Relaxed structures from a DFT study of the aqueous oxidation of the Si-Si bond of SiF-Si at a corner of a ten-atom cage cut from silicon and capped with H, as on a (111) face (a cluster model of silicon) by H2O2; 3 further explicit waters, multistep oxidation

They can include metastable forms and fragments. Learned potentials proposed many of the starting structures.

The reactants' complex (1 F, 23 H, 5 O and 10 Si atoms, singlet), relaxed in B3LYP-D4 in a continuum of water:
39
pbc="F F F"
F 2.675 0.612 -0.475
Si 1.149 0.092 -0.898
Si 0.622 -1.782 0.416
Si -1.548 -2.48 -0.148
Si -1.578 -3.104 -2.411
Si -0.982 -1.268 -3.746
Si -2.534 0.458 -3.399
Si -2.506 1.107 -1.144
Si -3.059 -0.721 0.221
Si -0.351 1.877 -0.611
Si 1.174 -0.531 -3.164
O 0.114 0.584 4.482
O -0.322 1.067 3.193
O 3.419 1.523 2.097
O 1.374 3.161 2.972
O 2.552 -0.404 3.887
H 1.603 -2.861 0.115
H 0.712 -1.453 1.862
H -1.913 -3.649 0.704
H -0.626 -4.228 -2.633
H -2.941 -3.569 -2.788
H -0.978 -1.666 -5.184
H -2.2 1.625 -4.261
H -3.894 -0.02 -3.77
H -3.478 2.216 -0.924
H -4.439 -1.178 -0.101
H -3.025 -0.316 1.652
H -0.302 2.392 0.78
H 0.04 2.977 -1.536
H 2.166 -1.62 -3.376
H 1.565 0.636 -4.001
H 0.993 0.16 4.272
H 3.278 1.243 1.174
H 2.153 2.669 2.619
H 4.346 1.805 2.145
H 1.116 3.766 2.26
H 0.225 1.892 3.077
H 2.49 -1.245 3.409
H 2.912 0.236 3.228

The products' complex (1 F, 23 H, 5 O and 10 Si atoms, singlet), relaxed in B3LYP-D4 in a continuum of water:
39
pbc="F F F"
F -1.542 -1.499 -2.419
Si -1.071 -0.295 -1.42
Si -2.145 1.69 -2.099
Si -1.356 3.536 -0.875
Si 0.991 3.592 -0.873
Si 1.838 1.607 0.051
Si 1.016 1.262 2.227
Si -1.314 1.519 2.42
Si -2.065 3.474 1.361
Si -2.389 -0.333 1.465
Si 1.271 -0.158 -1.388
O -1.573 -0.774 0.075
O -0.555 -3.506 0.439
O 3.132 -4.01 -0.605
O 0.699 -4.199 -1.895
O 1.875 -3.096 1.676
H -1.825 1.888 -3.539
H -3.619 1.544 -1.949
H -1.886 4.773 -1.52
H 1.509 3.749 -2.26
H 1.442 4.763 -0.071
H 3.326 1.691 0.132
H 1.401 -0.103 2.686
H 1.673 2.248 3.129
H -1.682 1.567 3.865
H -1.52 4.669 2.061
H -3.551 3.528 1.437
H -2.354 -1.515 2.358
H -3.799 -0.031 1.106
H 1.861 -1.439 -0.928
H 1.759 0.144 -2.761
H 0.271 -3.325 0.951
H -0.975 -2.633 0.339
H 3.681 -3.336 -1.034
H 2.025 -2.145 1.787
H 2.315 -4.065 -1.162
H 0.167 -3.922 -1.106
H 0.555 -3.502 -2.553
H 2.417 -3.357 0.891

An intermediate (1 F, 23 H, 5 O and 10 Si atoms, singlet), relaxed in B3LYP-D4 in a continuum of water:
39
pbc="F F F"
F 1.995 -0.802 1.522
Si 0.962 -0.61 0.026
Si -0.205 1.181 1.037
Si -2.539 0.894 1.002
Si -3.099 -1.264 1.732
Si -2.236 -2.871 0.258
Si -3.011 -2.449 -1.913
Si -2.229 -0.337 -2.559
Si -3.309 1.223 -1.185
Si 0.106 -0.225 -2.252
Si 0.114 -2.796 0.254
O 3.781 -0.623 -0.269
O 2.451 -0.358 -0.877
O 3.204 1.219 2.85
O 2.982 2.293 -1.166
O 3.605 3.021 1.135
H 0.194 1.428 2.453
H 0.1 2.437 0.289
H -3.161 1.896 1.919
H -2.554 -1.49 3.101
H -4.581 -1.401 1.816
H -2.674 -4.228 0.701
H -4.5 -2.503 -1.956
H -2.498 -3.505 -2.831
H -2.598 -0.086 -3.985
H -2.991 2.615 -1.613
H -4.789 1.06 -1.255
H 0.664 -1.213 -3.229
H 0.503 1.116 -2.789
H 0.588 -3.62 -0.899
H 0.598 -3.478 1.489
H 3.537 -0.787 0.666
H 2.755 1.329 -1.15
H 3.329 2.7 0.16
H 2.718 0.464 2.445
H 2.625 1.552 3.554
H 2.172 2.744 -1.453
H 3.429 2.263 1.839
H 4.56 3.211 1.131
